Relaxed structures: CoSi on CdZnTe2(110)

The contact is strained to fit the semiconductor's face, in one or more orientations, and the learned potential PET-MAD chose the terminations. DFT then relaxed each cell, with the semiconductor's middle held.

A periodic cell with two interfaces (Cd12Co32Si30Te24Zn10), relaxed in r2SCAN:
108
Lattice="4.4678 6.3763 0 -4.4678 6.3763 0 2.0828 -3.2629 37.8562" pbc="T T T"
Zn 0 0 1.117
Zn 0 6.376 1.117
Te -2.234 7.841 1.117
Te 2.234 7.841 1.117
Cd -2.234 3.188 3.351
Cd 2.234 3.188 3.351
Te 0 4.912 3.351
Te 0 11.288 3.351
Zn 0 0 5.585
Zn 0 6.376 5.585
Te -2.234 7.841 5.585
Te 2.234 7.841 5.585
Te -0.024 4.874 7.762
Te -0.024 11.251 7.762
Cd 2.205 3.156 7.857
Cd 2.205 9.533 7.857
Zn 0.058 -0.036 9.949
Zn 0.058 6.341 9.949
Te -2.194 7.83 10.098
Te 2.273 7.83 10.098
Te 0.247 4.929 12.226
Te 4.715 4.929 12.226
Cd 1.047 2.16 12.582
Cd 1.046 8.537 12.582
Co -1.709 4.945 13.825
Co 2.759 4.945 13.825
Co 0.55 0.128 14.133
Co 0.55 6.505 14.133
Si -1.727 7.072 14.578
Si 2.741 7.072 14.578
Co -0.444 2.572 14.752
Co -0.444 8.948 14.752
Si 1.854 3.318 15.13
Si 1.854 9.694 15.13
Si -0.322 4.849 15.548
Si 4.146 4.849 15.548
Si 0.491 1.092 16.191
Co -2.652 5.543 16.176
Co 1.815 5.543 16.176
Si 0.491 7.469 16.191
Co 2.756 1.723 16.839
Co 2.756 8.099 16.839
Co 0.528 3.257 17.053
Co 0.528 9.633 17.053
Si -1.765 3.889 17.659
Si 2.703 3.889 17.659
Co -0.419 5.784 17.691
Co 4.049 5.784 17.691
Si 1.884 0.096 18.253
Si 1.884 6.473 18.253
Si -0.348 1.669 18.645
Si -0.348 8.045 18.645
Co 1.808 2.363 19.191
Si 0.473 4.279 19.217
Si 4.941 4.279 19.217
Co 1.808 8.74 19.191
Co -1.703 4.894 19.868
Co 2.764 4.894 19.868
Co 0.529 0.072 20.092
Co 0.529 6.449 20.092
Si 2.709 0.685 20.72
Co -0.426 2.612 20.731
Co 4.042 2.612 20.731
Si 2.709 7.061 20.72
Si 1.884 3.299 21.283
Si 1.884 9.675 21.283
Si -0.352 4.881 21.712
Si 4.115 4.881 21.712
Co 1.802 -0.814 22.284
Si 0.46 1.082 22.276
Co 1.802 5.562 22.284
Si 0.46 7.458 22.276
Co 2.749 1.712 22.847
Co 2.749 8.088 22.847
Co 0.545 3.247 23.078
Co 0.545 9.623 23.078
Si -1.731 3.845 23.764
Si 2.737 3.845 23.764
Co -0.481 5.799 23.84
Co 3.987 5.799 23.84
Si 1.851 0.171 24.417
Si 1.851 6.547 24.417
Si -0.399 1.693 24.729
Si -0.399 8.069 24.729
Co 1.75 2.354 25.217
Co 1.75 8.731 25.217
Te 0.664 4.678 25.854
Te 5.132 4.678 25.853
Te 2.138 1.685 27.708
Te 2.138 8.061 27.708
Cd -0.108 0.027 28.07
Cd -0.108 6.403 28.07
Zn 2.084 3.084 29.996
Zn 2.084 9.46 29.995
Te -0.152 4.522 30.108
Te 4.315 4.522 30.109
Te 2.083 1.649 32.272
Cd -0.151 6.302 32.272
Cd 4.317 6.302 32.272
Te 2.083 8.025 32.272
Zn 2.083 3.113 34.505
Te -0.151 4.578 34.505
Te 4.317 4.578 34.505
Zn 2.083 9.49 34.505
Te 2.083 1.649 36.739
Cd -0.151 6.302 36.739
Cd 4.317 6.302 36.739
Te 2.083 8.025 36.739

A periodic cell with two interfaces (Cd21Co48Si44Te42Zn22), relaxed in r2SCAN:
177
Lattice="4.4678 6.3763 0 -8.9355 6.3763 0 0.7385 3.8107 43.1347" pbc="T T T"
Zn -4.468 6.376 1.117
Zn 0 6.376 1.117
Te -6.702 7.841 1.117
Te -2.234 7.841 1.117
Te 2.234 7.841 1.117
Zn -4.468 12.753 1.117
Cd -2.234 3.188 3.351
Te -4.468 4.912 3.351
Te 0 4.912 3.351
Cd -6.702 9.565 3.351
Cd -2.234 9.565 3.351
Te -4.468 11.288 3.351
Zn -4.468 6.376 5.585
Zn 0 6.376 5.585
Te -6.702 7.841 5.585
Te -2.234 7.841 5.585
Te 2.234 7.841 5.585
Zn -4.468 12.753 5.585
Te -4.434 4.874 7.808
Te 0.006 4.904 7.801
Cd -6.688 9.586 7.798
Cd -2.226 9.574 7.822
Te -4.462 11.3 7.783
Cd -2.21 3.097 7.931
Zn 0.17 6.536 9.897
Zn -4.588 12.922 9.889
Te -6.673 7.781 9.965
Te -2.21 7.766 9.993
Zn -4.445 6.283 10.078
Te 2.257 8.039 10.326
Te -4.396 11.253 11.992
Cd -6.696 9.615 12.06
Cd -2.117 9.575 12.109
Te 0.071 4.983 12.184
Te -4.454 4.904 12.399
Cd -2.012 4.075 13.763
Te -2.809 7.763 14.271
Te -6.723 7.851 14.354
Zn -4.562 12.217 14.374
Zn 0.631 5.118 14.802
Te 1.075 7.984 15.011
Zn -4.87 5.668 15.083
Zn -6.073 10.298 15.251
Co -4.68 8.301 15.87
Co 2.583 6.261 15.958
Co 1.14 10.351 16.04
Si -2.045 5.844 16.064
Si 3.943 8.034 16.068
Si -3.496 10.212 16.074
Co -0.74 3.866 16.552
Co -2.247 8.149 16.684
Co -3.733 12.404 16.668
Co -0.016 6.596 16.828
Co -7.413 8.634 16.776
Co -1.508 10.835 16.899
Si 1.299 4.662 17.336
Si -6.138 6.798 17.378
Si -0.239 9.016 17.406
Co -3.913 6.189 17.48
Co 2.013 8.313 17.493
Co -5.388 10.469 17.563
Si -2.494 4.204 18.076
Si 3.431 6.351 18.065
Si -4.045 8.478 18.056
Si -0.262 2.659 18.415
Si -1.77 6.875 18.453
Si -3.256 11.149 18.462
Co -0.397 5.045 18.953
Si 0.923 6.963 18.991
Si -6.526 9.088 18.969
Co -1.922 9.297 19.011
Si -0.563 11.217 18.995
Co -3.392 13.574 18.987
Co 2.256 4.979 19.641
Co -5.183 7.107 19.636
Co 0.763 9.238 19.636
Co -2.98 5.518 19.888
Co 2.979 7.66 19.877
Co -4.477 9.769 19.904
Co 0.559 3.017 20.511
Si -1.69 3.643 20.514
Co -0.924 7.254 20.527
Si -3.176 7.89 20.519
Co -2.414 11.507 20.539
Si -4.659 12.152 20.505
Si 0.469 5.296 21.074
Si -6.97 7.423 21.087
Si -1.018 9.535 21.096
Si -4.761 5.826 21.494
Si 1.194 7.95 21.47
Si -6.239 10.065 21.479
Co 2.553 6.115 22.017
Si 3.912 8.034 22.031
Si -3.544 10.149 22.048
Si -2.054 5.903 22.054
Co -4.884 8.225 22.057
Co 1.056 10.379 22.052
Co -0.732 3.934 22.65
Co -2.218 8.166 22.675
Co -3.695 12.437 22.665
Co 0.008 6.579 22.924
Co -7.428 8.711 22.929
Co -1.482 10.818 22.927
Si 1.308 4.708 23.545
Co -3.931 6.17 23.641
Si -6.138 6.835 23.58
Co 2.023 8.351 23.556
Si -0.204 8.957 23.606
Co -5.402 10.442 23.595
Si -4.011 8.472 24.149
Si 1.915 10.621 24.146
Si -5.505 12.727 24.078
Si -1.768 6.881 24.513
Si 4.212 9.018 24.474
Si -3.245 11.103 24.468
Co -0.431 5.023 24.992
Co -1.928 9.277 25.049
Co -3.379 13.581 25.043
Si 0.971 6.982 25.135
Si -0.569 11.162 25.249
Si -6.515 9.142 25.26
Co 2.226 5.033 25.75
Co -5.199 7.152 25.794
Co 3.063 7.622 25.834
Co 0.768 9.216 25.806
Co -2.946 5.486 26.041
Co -4.412 9.769 25.95
Si -4.698 12.148 26.446
Si -3.101 7.851 26.511
Si 2.759 9.947 26.468
Co 0.441 3.093 26.632
Co -0.851 7.168 26.574
Co -2.585 11.533 26.576
Si 0.394 5.289 27.049
Si -2.541 13.72 27.102
Cd -0.405 11.958 28.02
Te -3.259 9.806 28.259
Cd 2.63 6.891 28.368
Te 0.343 8.584 28.384
Cd -1.973 5.891 28.481
Te -3.77 14.874 28.996
Zn -3.672 10.54 30.848
Te -6 11.786 30.804
Te -1.319 11.832 30.796
Zn 0.565 10.004 30.944
Te -1.541 4.95 30.997
Zn 0.912 3.796 31.059
Cd -1.611 6.93 33.046
Te -3.666 8.864 32.972
Cd 2.979 7.012 33.106
Cd -1.366 13.461 33.113
Te 0.661 8.589 33.151
Te -3.684 15.053 33.209
Te -1.527 5.258 35.313
Zn -3.699 10.194 35.313
Zn 0.718 10.162 35.326
Te -5.946 11.647 35.317
Te -1.467 11.676 35.292
Zn 0.74 3.839 35.368
Cd -1.495 6.999 37.55
Cd 2.972 6.999 37.55
Te -3.729 8.723 37.55
Te 0.739 8.723 37.55
Cd -1.495 13.375 37.55
Te -3.729 15.099 37.55
Zn 0.739 3.811 39.784
Te -1.495 5.275 39.784
Zn -3.729 10.187 39.784
Zn 0.739 10.187 39.784
Te -5.963 11.652 39.784
Te -1.495 11.652 39.784
Cd -1.495 6.999 42.018
Cd 2.972 6.999 42.018
Te -3.729 8.723 42.018
Te 0.739 8.723 42.018
Cd -1.495 13.375 42.018
Te -3.729 15.099 42.018

A periodic cell with two interfaces (Cd18Co57Si53Te40Zn21), relaxed in r2SCAN:
189
Lattice="4.4678 6.3763 0 -8.9355 6.3763 0 -4.3522 1.0668 43.5632" pbc="T T T"
Zn -8.935 6.376 1.117
Zn -4.468 6.376 1.117
Zn 0 6.376 1.117
Te -6.702 7.841 1.117
Te -2.234 7.841 1.117
Te 2.234 7.841 1.117
Cd -2.234 3.188 3.351
Te -4.468 4.912 3.351
Te 0 4.912 3.351
Cd -6.702 9.565 3.351
Cd -2.234 9.565 3.351
Te -4.468 11.288 3.351
Te -2.234 1.465 5.585
Zn -8.935 6.376 5.585
Zn -4.468 6.376 5.585
Zn 0 6.376 5.585
Te -6.702 7.841 5.585
Te -2.234 7.841 5.585
Cd -2.265 3.181 7.837
Te -4.488 4.919 7.844
Te -0.01 4.886 7.789
Cd -6.688 9.573 7.813
Cd -2.24 9.559 7.825
Te -4.463 11.305 7.785
Zn -8.958 6.503 9.921
Zn -0.032 6.319 10.034
Te -2.249 7.806 10.022
Te -2.297 1.478 10.079
Zn -4.457 6.342 10.126
Te -6.671 7.858 10.058
Cd -6.726 9.857 12.004
Te -4.398 11.398 12.084
Te -0.119 4.91 12.265
Cd -2.316 9.518 12.255
Cd -2.342 3.153 12.389
Te -4.561 4.896 12.397
Te -2.187 7.731 14.437
Te -2.381 1.302 14.581
Zn -9.203 5.935 14.57
Zn -0.081 6.172 14.731
Te -5.795 9.384 14.885
Zn -4.353 5.609 14.982
Si -6.845 5.091 15.879
Si -8.286 9.341 15.878
Co -2.2 9.246 16.443
Co -0.583 4.746 16.499
Co -8.065 7.014 16.46
Co -2.899 6.559 16.636
Co -4.473 10.795 16.609
Co -1.4 2.268 16.662
Si -2.674 4.187 17.11
Co -4.931 4.778 17.204
Co 1.107 6.856 17.169
Si -4.132 8.399 17.214
Si -5.631 12.667 17.223
Co -6.387 8.948 17.267
Si -0.325 8.781 17.554
Si -6.231 6.685 17.73
Si -7.735 10.953 17.733
Si -1.091 6.257 18.044
Si -8.576 8.295 18.213
Si -2.608 10.443 18.215
Si -2.358 1.873 18.724
Si -3.788 6.106 18.698
Co -1 3.709 18.788
Co -8.423 5.865 18.774
Co -2.442 8.019 18.761
Si -5.308 10.364 18.754
Co -3.662 3.854 19.357
Co -5.14 8.09 19.396
Co -6.656 12.352 19.385
Co -5.848 5.42 19.62
Co 0.094 7.561 19.563
Co -7.346 9.666 19.619
Si 0.276 5.159 20.223
Co -1.928 5.822 20.232
Si -1.191 9.415 20.216
Si -7.149 7.286 20.256
Co -9.39 7.924 20.295
Co -3.452 10.07 20.289
Si -1.881 3.542 20.836
Si -3.345 7.774 20.825
Si -4.862 12.03 20.848
Si -2.608 0.882 21.209
Si -4.074 5.125 21.203
Si -5.581 9.375 21.225
Co -3.953 2.712 21.763
Si -6.786 5.044 21.791
Co -5.436 6.954 21.779
Si -0.827 7.173 21.762
Si -8.286 9.3 21.796
Co -6.943 11.212 21.774
Co -0.678 4.902 22.423
Co -8.126 7.02 22.437
Co -2.163 9.145 22.416
Co -1.406 2.244 22.668
Co -2.883 6.486 22.652
Co -4.381 10.741 22.67
Si -2.693 4.12 23.298
Co -4.935 4.747 23.312
Si -10.148 6.248 23.3
Co 1.014 6.887 23.311
Si -4.181 8.366 23.292
Co -6.433 8.999 23.317
Si -4.84 2.464 23.866
Si -6.337 6.713 23.872
Si -7.828 10.976 23.878
Si -7.066 4.062 24.254
Si -1.102 6.197 24.257
Si -8.564 8.319 24.272
Si -2.318 1.863 24.837
Co -0.972 3.779 24.831
Co -8.425 5.897 24.821
Si -3.809 6.103 24.818
Co -2.454 8.023 24.808
Si -5.31 10.352 24.825
Co -3.643 3.828 25.475
Co -5.138 8.065 25.459
Co -6.639 12.352 25.456
Co -5.869 5.432 25.704
Co 0.094 7.566 25.722
Co -7.366 9.681 25.715
Si -5.666 3.06 26.324
Si -7.166 7.304 26.342
Si 0.286 5.176 26.355
Co -1.961 5.836 26.365
Co -9.394 7.964 26.394
Co -3.453 10.048 26.351
Si -1.841 3.564 26.923
Si -9.31 5.647 26.885
Si -3.333 7.747 26.884
Si -2.632 0.907 27.319
Si -4.081 5.149 27.284
Si -5.616 9.362 27.277
Co -5.458 6.924 27.84
Co -6.906 11.227 27.798
Co -4.004 2.728 27.915
Si -6.816 5.008 27.913
Si -0.787 7.148 27.938
Si -8.269 9.311 28.045
Co -2.155 9.138 28.439
Co -0.663 4.903 28.498
Co -8.126 6.981 28.476
Co -10.368 8.685 28.725
Co -4.428 10.732 28.697
Co -2.865 6.543 28.789
Si -10.14 6.275 29.208
Si -4.117 8.398 29.21
Si -2.637 4.182 29.341
Co -4.833 4.786 29.357
Co -6.317 8.854 29.369
Co 1.162 7.047 29.51
Zn -7.646 10.983 30.09
Te -6.565 6.578 30.309
Te -5.144 2.594 30.378
Zn -0.852 6.069 30.621
Zn -3.65 6.201 31.003
Te -10.771 8.447 31.226
Te -5.174 10.15 31.163
Cd -2.123 3.976 33.418
Te -0.066 5.931 33.411
Te -4.236 5.908 33.561
Te -8.769 6.344 33.559
Cd -6.534 11.053 33.727
Cd -6.691 4.639 33.953
Zn 0.079 7.339 35.684
Te -2.101 8.893 35.727
Te -6.539 8.993 35.684
Zn -8.794 7.524 35.845
Zn -4.338 7.486 35.763
Te -11.114 8.844 35.782
Cd -6.586 4.255 37.979
Cd -2.118 4.255 37.979
Te -8.82 5.979 37.979
Te -4.352 5.979 37.979
Cd -6.586 10.631 37.979
Te -8.82 12.355 37.979
Zn -8.82 7.443 40.212
Zn -4.352 7.443 40.212
Zn 0.116 7.443 40.212
Te -11.054 8.908 40.212
Te -6.586 8.908 40.212
Te -2.118 8.908 40.212
Cd -6.586 4.255 42.446
Cd -2.118 4.255 42.446
Te -8.82 5.979 42.446
Te -4.352 5.979 42.446
Cd -6.586 10.631 42.446
Te -8.82 12.355 42.446
